Ba2Y2Sn2O (I4/mmm)

This crystal was modelled from Ba2Y2Ge2O (I4/mmm; itself a constructed crystal) by replacing Ge by Sn.

VASP relaxed the cell in r2SCAN, with PBE PAW potentials (O, Y_sv, Sn_d, Ba_sv_GW), a 520 eV cutoff, Gaussian smearing of 0.02 eV. A copy was also relaxed with PBEsol (VASP), the machine-learned potential MACE-MPA-0+D3(BJ) and rMS-RPBEl (VASP).

Computing times, on virtual CPUs of a shared AMD EPYC server
Method | k-points | One run
r2SCAN (VASP) | 5×5×5 | not given
r2SCAN (GPAW) | 5×5×5 | 16 min on 8 CPUs
PBEsol (VASP) | 5×5×5 | not given
mBJ (VASP) | 5×5×5 | not given
rMS-RPBEl (VASP) | 5×5×5 | not given
HSE06 (VASP) | 3×3×3 | not given
MACE-MPA-0+D3(BJ) | n/a | under 1 s on 1 CPU
One run is the wall time to compute the 7-atom cell from scratch, at fixed geometry with those k-points, plus any analysis of its bands, orbitals and charges, which differs between methods. Semilocal runs correct the energies, forces and stresses of HSE06 (VASP) for a coarse k-mesh, and a single run's time leaves them out.

rMS-RPBEl is a regularised meta-GGA “made simple”, meant for molecules on metals.

The crystal is tetragonal (I4/mmm). Its primitive cell in extended XYZ format, in Å:
7
Lattice="0 -4.8387 0 -4.8387 0 0 2.4194 -2.4194 -9.1277" pbc="T T T"
O 0 0 0
Sn -2.419 -2.419 -2.172
Sn 0 -4.839 -6.955
Y 0 -2.419 0
Y -2.419 0 0
Ba -2.419 -2.419 -5.993
Ba 0 -4.839 -3.135

Method | Formation energy (eV/atom) | Volume per atom (Å³) | Bulk modulus (GPa)
r2SCAN | −1.599 | 30.53 | n/a
PBEsol | −1.472 | 29.27 | n/a
MACE-MPA-0+D3(BJ) | −1.502 | 29.40 | 43
rMS-RPBEl | −1.400 | 31.02 | n/a

It has no band gap in r2SCAN. It has none in HSE06 either.

At 0 K, MACE-MPA-0+D3(BJ) finds no imaginary vibration in a supercell of 28 atoms.